Relaxed structures: amorphous Hf52Al32Zr16 oxide

A learned potential made each cell by melting and quenching, and DFT then relaxed it at 0 K.

A cell of the glass, with its volume free (Al10Hf18O63Zr6), relaxed in r2SCAN+rVV10:
97
Lattice="10.6212 0 0 0 10.6212 0 0 0 10.6212" pbc="T T T"
Hf 1.027 4.709 0.142
O 4.645 2.613 0.242
O 6.073 9.845 0.232
O 7.077 1.497 0.654
O 1.209 2.592 0.707
Al 9.694 7.828 0.826
O 3.283 0.464 0.926
O 9.825 3.997 0.955
Al 5.188 4.151 1.012
O 0.343 6.427 0.995
O 8.486 6.492 1.011
O 8.637 9.434 1.067
O 6.98 4.191 1.431
Al 4.885 10.471 1.402
O 9.551 1.536 1.624
O 6.05 7.093 1.619
O 4.231 8.871 1.597
O 4.124 5.277 1.841
Hf 2.179 9.475 1.814
O 1.671 4.578 2.111
Al 4.222 7.068 2.081
O 0.131 8.581 2.144
Hf 8.529 5.018 2.43
O 0.919 0.45 2.485
O 2.548 7.548 2.477
Hf 6.773 2.183 2.591
Hf 0.315 2.909 2.615
O 5.027 3.137 2.679
Zr 9.569 10.341 2.704
O 5.606 0.471 2.843
Hf 0.982 6.508 2.952
Al 6.621 7.3 3.334
O 8.279 3.278 3.445
Hf 3.384 4.125 3.375
O 10.264 4.854 3.577
O 2.153 2.56 3.69
O 8.059 0.694 3.789
O 4.937 7.009 3.847
O 7.186 8.849 3.8
O 2.916 10.146 3.781
O 7.867 6.162 3.934
O 2.405 5.693 4.32
O 10.356 2.068 4.446
Hf 1.405 0.789 4.502
O 0.004 7.264 4.534
O 10.463 10.023 4.577
Hf 6.319 10.37 4.653
O 6.407 2.092 4.861
O 4.456 4.446 5.131
Hf 8.46 2.282 5.248
Al 3.367 9.658 5.443
Hf 9.62 5.715 5.472
Zr 3.78 6.572 5.477
O 2.461 8.073 5.534
O 4.961 8.929 5.9
O 4.539 0.631 5.962
Zr 0.426 8.713 6.005
Hf 4.804 2.715 6.14
O 8.518 4.137 6.207
O 1.918 10.463 6.179
O 0.432 4.808 6.491
O 7.216 10.504 6.484
O 2.951 2.943 6.933
O 9.771 7.215 6.859
O 9.046 1.918 7.198
O 9.875 9.892 7.382
O 3.216 6.049 7.454
O 6.052 2.933 7.56
Al 8.487 0.32 7.74
Hf 1.932 4.396 7.738
Hf 5.358 10.278 7.66
Al 9.179 3.672 7.902
O 1.328 8.47 7.916
Al 10.153 6.775 8.515
O 9.043 5.402 8.634
O 4.499 8.726 8.684
O 6.986 0.374 8.834
O 4.433 1.078 8.792
O 0.149 3.509 8.899
Zr 2.775 7.51 9.006
O 1.109 6.056 9.079
Hf 0.349 9.747 9.133
O 8.199 3.131 9.407
O 6.906 7.062 9.394
O 1.081 0.967 9.451
Hf 6.149 2.388 9.474
O 9.222 0.337 9.639
O 2.617 3.913 9.647
O 9.838 8.07 9.685
O 5.826 4.479 9.908
Zr 2.89 1.846 10.076
Zr 7.62 5.35 10.078
Hf 10.021 2.128 10.309
Hf 5.553 7.962 10.44
O 1.802 8.946 10.421
O 3.831 6.916 10.571
Al 7.684 10.559 10.601

A cell of the glass, with its volume free (Al12Hf19O66Zr5), relaxed in r2SCAN+rVV10:
102
Lattice="10.9036 0 0 0 10.9036 0 0 0 10.9036" pbc="T T T"
Al 4.986 7.341 0.042
Hf 6.848 1.962 0.237
O 5.998 8.783 0.367
O 2.72 2.882 0.491
O 8.553 5.118 0.52
O 10.452 9.965 0.524
Zr 3.863 4.654 0.612
O 8.797 1.77 0.748
O 3.583 0.327 0.755
O 0.318 6.992 0.94
Hf 1.492 10.626 0.857
O 2.221 8.834 1.085
O 0.267 1.627 1.303
O 1.934 5.124 1.44
O 3.928 6.798 1.361
Al 1.144 3.391 1.457
O 6.891 3.395 1.623
Zr 9.74 8.101 1.875
O 6.348 0.88 2.078
Hf 6.458 9.655 2.131
Hf 2.11 7.205 2.189
O 8.529 9.907 2.313
Hf 9.488 0.783 2.431
Hf 8.456 4.755 2.448
Al 3.758 0.251 2.466
O 10.429 4.121 2.525
O 4.385 4.1 2.605
O 8.732 6.702 2.708
O 2.003 0.274 2.76
O 4.601 9.749 2.933
Hf 5.813 2.708 3.194
O 1.703 3.076 3.166
O 0.437 8.415 3.183
O 4.104 1.533 3.596
Al 2.989 4.212 3.604
O 6.542 8.382 3.607
O 6.825 4.382 3.835
O 8.741 1.921 3.862
O 1.914 5.563 3.942
O 3.025 7.668 4.111
O 10.549 0.175 4.152
Hf 0.197 4.36 4.445
Zr 2.141 1.486 4.533
Al 0.554 9.565 4.493
Hf 4.848 8.448 4.625
O 9.205 4.673 4.718
O 3.206 3.437 5.149
O 2.026 10.339 5.079
O 6.264 2.214 5.171
Al 9.721 1.452 5.355
O 0.351 2.494 5.354
Al 2.17 6.672 5.434
Hf 7.634 3.801 5.58
O 0.446 6.082 5.817
O 4.723 10.053 5.852
O 5.354 7.161 6.036
O 0.031 8.801 6.02
O 3.212 1.291 6.338
Hf 5.265 1.078 6.477
O 8.725 6.935 6.54
O 8.761 2.499 6.586
O 2.773 5.516 6.643
O 9.419 0.226 6.672
O 2.698 8.073 6.727
Hf 2.876 10.072 6.895
O 6.807 4.759 7.041
Hf 3.396 3.621 7.142
Hf 6.933 6.915 7.214
Al 10.547 9.977 7.232
Zr 10.491 7.074 7.361
O 1.09 0.011 7.558
O 6.658 0.368 7.657
O 5.059 2.639 7.78
O 6.948 8.648 8.142
Hf 8.369 1.233 8.211
O 4.489 5.051 8.218
Hf 3.222 6.692 8.297
O 4.073 10.771 8.426
O 2.236 2.677 8.469
Al 1.053 1.395 8.636
O 10.089 8.97 8.557
O 1.267 6.98 8.702
Hf 6.146 4.365 9.048
O 10.282 1.661 9.141
O 7.262 6.093 9.065
O 9.971 5.997 9.154
Zr 5.842 9.808 9.215
O 7.545 2.759 9.334
O 4.441 7.99 9.347
O 8.129 10.692 9.73
O 2.729 5.498 9.946
O 1.795 0.616 9.992
Hf 3.708 1.533 10.081
Al 9.338 9.449 10.086
Al 8.565 6.308 10.192
O 5.619 0.659 10.282
Hf 0.754 5.738 10.351
O 5.099 3.132 10.491
O 5.475 5.643 10.664
Al 10.223 2.307 10.79
O 0.214 3.8 10.78
O 8.767 7.955 10.864

A cell of the glass, with its volume free (Al12Hf19O66Zr5), relaxed in r2SCAN+rVV10:
102
Lattice="10.5709 0 0 0 10.5709 0 0 0 10.5709" pbc="T T T"
Hf 7.809 1.865 0.032
O 1.75 1.023 0.191
O 9.931 5.583 0.194
Hf 3.105 9.812 0.178
O 4.748 5.616 0.323
O 8.458 10.432 0.346
O 5.957 2.863 0.389
Hf 8.399 7.39 0.451
O 1.928 6.643 0.838
Hf 6.195 9.771 0.754
O 8.277 3.65 0.911
O 4.537 0.48 0.991
Hf 6.545 4.726 0.967
Hf 2.927 5.023 1.132
O 10.197 7.843 1.242
O 3.34 2.932 1.633
O 6.988 0.908 1.841
O 10.524 10.377 1.783
Hf 1.336 2.23 1.87
O 7.792 6.086 1.898
O 7.882 8.782 2.044
Hf 5.115 2.082 2.135
Zr 9.685 4.74 2.132
O 2.74 9.22 2.173
Al 8.718 10.445 2.159
O 1.287 4.354 2.406
O 5.508 8.938 2.444
O 10.008 2.664 2.545
Zr 0.82 8.614 2.624
O 5.611 4.167 2.661
O 3.453 5.747 3.018
O 1.818 1.331 3.441
O 10.47 6.309 3.396
Al 6.975 8.132 3.525
Hf 4.031 8.388 3.637
O 8.995 0.489 3.779
Al 4.998 5.383 3.79
O 8.65 4.442 3.873
O 5.6 7.015 3.936
O 4.543 1.296 4.005
Hf 1.675 5.59 4.186
O 2.152 7.768 4.23
O 7.026 2.313 4.255
O 0.051 9.198 4.331
Hf 9.138 2.387 4.391
O 7.007 9.655 4.505
O 8.323 7.56 4.646
Al 2.872 1.125 4.777
O 0.572 4.217 5.213
Zr 9.32 5.908 5.238
O 4.529 9.528 5.168
Hf 6.09 0.663 5.259
O 5.387 4.634 5.276
Hf 8.867 9.672 5.403
Al 6.7 3.551 5.451
O 3.06 5.403 5.705
Al 1.2 8.669 5.681
O 0.63 6.653 5.83
O 2.226 10.322 5.762
O 10.378 1.993 5.924
O 2.914 2.501 5.878
O 8.12 0.947 6.19
O 8.181 4.088 6.219
Al 1.267 2.992 6.411
O 5.764 2.547 6.558
O 10.296 8.86 6.689
Hf 4.232 4.135 6.983
O 2.39 8.14 7.048
Hf 3.687 9.65 7.123
O 5.557 0.205 7.207
O 7.773 8.986 7.207
Hf 2.01 6.18 7.312
O 8.821 6.438 7.301
O 2.106 4.035 7.705
Hf 9.449 1.8 7.779
Al 9.188 8.141 7.814
O 5.965 5.056 7.866
O 5.133 8.362 7.922
O 1.002 1.821 7.959
Al 5.846 1.755 8.223
Zr 7.951 4.822 8.164
O 3.751 5.933 8.29
Al 6.509 9.499 8.302
O 9.815 3.9 8.374
O 9.508 10.533 8.407
O 7.506 2.562 8.617
O 4.341 2.707 8.593
O 3.233 0.164 8.799
O 0.903 6.2 8.944
Hf 2.467 2.184 9.152
Hf 5.292 6.77 9.218
O 6.371 0.424 9.47
Al 0.311 4.639 9.548
O 9.646 8.034 9.483
O 7.23 5.916 9.876
O 6.955 8.424 9.868
O 9.791 1.872 10.064
O 1.374 8.96 10.131
Zr 10.406 10.425 10.167
O 1.642 3.762 10.379
Al 0.624 7.296 10.353
O 4.541 8.51 10.458

A cell of the glass, with its volume free (Al10Hf18O63Zr6), relaxed in r2SCAN+rVV10:
97
Lattice="10.3787 0 0 0 10.3787 0 0 0 10.3787" pbc="T T T"
Hf 9.922 0.814 0.085
Hf 2.002 3.317 0.137
O 9.556 6.634 0.059
Al 9.117 4.979 0.434
O 4.35 8.402 0.45
Al 7.208 1.487 0.784
O 1.12 1.548 1.073
O 3.819 3.704 1.118
Hf 6.181 7.327 1.112
O 4.054 1.065 1.218
O 6.828 5.423 1.262
Zr 0.528 7.809 1.274
O 6.432 2.939 1.372
O 2.136 9.291 1.542
O 4.445 6.241 1.646
O 8.597 0.964 1.74
O 2.18 6.61 1.693
O 7.912 7.927 1.7
O 1.523 4.126 1.984
O 8.92 4.295 2.06
Al 4.811 2.512 2.155
Zr 2.402 0.705 2.461
O 9.988 9.049 2.647
Hf 3.433 7.978 2.687
O 5.473 8.304 2.789
Hf 3.338 4.839 2.895
O 10.245 6.567 2.939
Hf 7.142 4.574 3.17
Hf 0.102 4.261 3.341
Al 8.687 7.782 3.319
O 5.779 1.4 3.366
O 3.341 2.382 3.379
Hf 9.496 0.39 3.514
O 5.197 4.005 3.462
O 3.683 9.891 3.74
Hf 5.983 9.871 3.822
O 9.916 2.427 3.894
O 1.114 0.375 3.975
O 7.634 6.33 4.018
O 7.881 9.364 4.005
O 3.75 6.503 4.136
O 1.799 8.194 4.086
O 1.991 4.537 4.461
Al 0.673 6.972 4.628
O 8.097 3.862 4.846
Zr 4.459 1.901 5.122
O 10.242 5.345 5.077
O 9.526 7.77 5.144
Al 2.148 9.714 5.068
O 8.965 0.666 5.476
Al 9.06 2.463 5.589
O 5.582 0.088 5.663
O 2.991 0.791 5.9
Al 3.674 6.859 5.877
Hf 8.4 5.842 6.023
O 5.365 7.733 6.197
O 3.164 8.699 6.224
O 1.768 6.676 6.278
Zr 1.355 4.631 6.426
Hf 9.203 9.28 6.518
O 0.868 9.891 6.543
O 0.223 2.787 6.569
Al 4.742 9.317 6.709
O 5.301 2.465 6.812
O 2.742 3.159 6.766
O 4.18 5.41 6.838
O 6.851 5.118 6.996
O 8.061 2.376 7.157
O 7.87 7.474 7.23
Hf 1.833 1.394 7.5
O 9.782 5.046 7.451
Hf 5.886 6.609 7.816
O 10.172 8.088 7.905
Zr 1.827 8.316 7.933
Hf 4.275 3.764 8.092
O 8.135 9.941 8.123
Zr 6.684 1.256 8.217
O 5.106 10.2 8.16
Hf 9.314 3.326 8.437
O 3.827 7.472 8.399
O 2.46 10.107 8.729
O 0.271 1.662 8.805
O 3.043 2.193 9.066
O 5.795 2.851 9.22
O 2.565 4.793 9.196
Hf 8.642 8.039 9.225
O 5.159 5.314 9.414
O 6.695 7.538 9.517
O 7.963 4.427 9.594
O 8.255 1.818 9.744
O 1.654 7.521 9.785
Hf 4.183 10.209 10.001
O 0.045 3.909 10.139
Hf 3.358 6.487 10.15
O 6.208 0.344 10.308
Al 6.33 4.207 10.332
O 9.893 9.272 10.304

A cell of the glass, with its volume free (Al12Hf18O66Zr6), relaxed in r2SCAN+rVV10:
102
Lattice="10.6806 0 0 0 10.6806 0 0 0 10.6806" pbc="T T T"
O 4.786 0.716 0.134
Al 9.179 5.348 0.064
O 2.232 8.986 0.141
O 5.562 8.331 0.188
O 7.345 1.581 0.303
O 10.328 3.91 0.364
Al 7.345 8.077 0.449
Zr 3.694 7.661 0.472
O 10.542 6.331 0.567
Zr 8.657 0.252 0.815
Hf 1.467 5.084 0.891
Hf 0.398 8.269 0.969
O 9.028 8.707 0.997
O 1.942 3.032 1.08
O 8.078 4.529 1.222
O 9.968 1.721 1.444
O 5.294 2.952 1.36
O 0.531 10.155 1.7
Al 4.712 1.334 1.764
O 1.947 7.098 1.76
Al 9.298 3.301 1.878
Al 6.64 3.867 2.091
O 7.151 7.652 2.276
O 3.098 1.182 2.524
O 2.685 4.963 2.527
O 4.336 7.402 2.513
O 7.785 2.727 2.847
Al 8.595 8.585 2.833
O 8.186 10.342 2.78
O 10.628 3.928 2.915
O 5.736 4.973 3.043
O 10.268 7.908 2.996
Hf 1.553 0.061 3.214
O 5.621 0.82 3.15
Zr 2.298 3.111 3.2
Al 2.957 6.561 3.27
Hf 5.947 6.841 3.714
Hf 7.481 1.078 4.114
O 0.994 1.731 4.166
O 3.953 2.762 4.374
O 3.044 9.895 4.396
O 1.939 7.307 4.539
Al 10.059 7.368 4.63
O 8.308 7.964 4.611
O 9.168 2.129 4.815
O 1.617 4.314 4.818
O 9.602 5.66 4.828
O 3.97 5.869 4.783
O 0.524 9.925 4.775
Hf 4.39 0.714 4.873
Hf 10.368 3.743 4.89
O 6.705 5.475 5.149
O 6.383 2.454 5.434
Zr 5.095 4.18 5.378
Al 1.776 8.869 5.434
O 8.619 10.485 5.392
O 6.139 10.576 5.432
O 5.653 7.953 5.495
Hf 10.345 0.799 5.835
Al 8.215 5.489 5.896
Zr 2.089 5.808 6.081
O 0.211 7.744 6.187
Hf 7.397 9.062 6.168
O 3.397 1.138 6.588
O 0.451 2.677 6.63
O 8.8 3.981 6.684
O 3.233 4.137 6.895
O 2.679 8.974 6.913
O 0.423 5.432 7.189
O 8.087 6.666 7.179
Hf 7.283 2.382 7.305
O 5.851 4.196 7.333
Hf 4.541 8.019 7.251
O 8.889 1.188 7.53
O 0.452 10.496 7.483
O 3.095 6.55 7.649
O 8.865 8.988 7.729
O 6.106 9.21 7.742
Hf 2.456 2.355 7.799
Al 10.303 3.998 7.881
Hf 9.973 7.209 7.948
O 5.479 6.573 8.311
Al 9.566 10.469 8.387
O 6.062 1.236 8.456
Hf 4.103 5.018 8.676
Hf 7.131 5.418 8.75
Zr 1.937 9.66 8.809
O 9.395 5.252 8.936
O 0.849 3.265 8.97
O 7.536 3.394 9.029
O 3.862 3.018 9.124
O 3.928 8.995 9.056
O 2.044 0.944 9.341
O 0.341 8.293 9.292
Hf 5.663 10.102 9.525
O 10.082 0.374 9.944
O 5.649 4.716 10.021
Hf 5.809 2.607 10.056
O 7.868 6.631 10.237
O 7.487 9.696 10.168
O 2.966 5.819 10.318
Hf 0.622 2.04 10.574
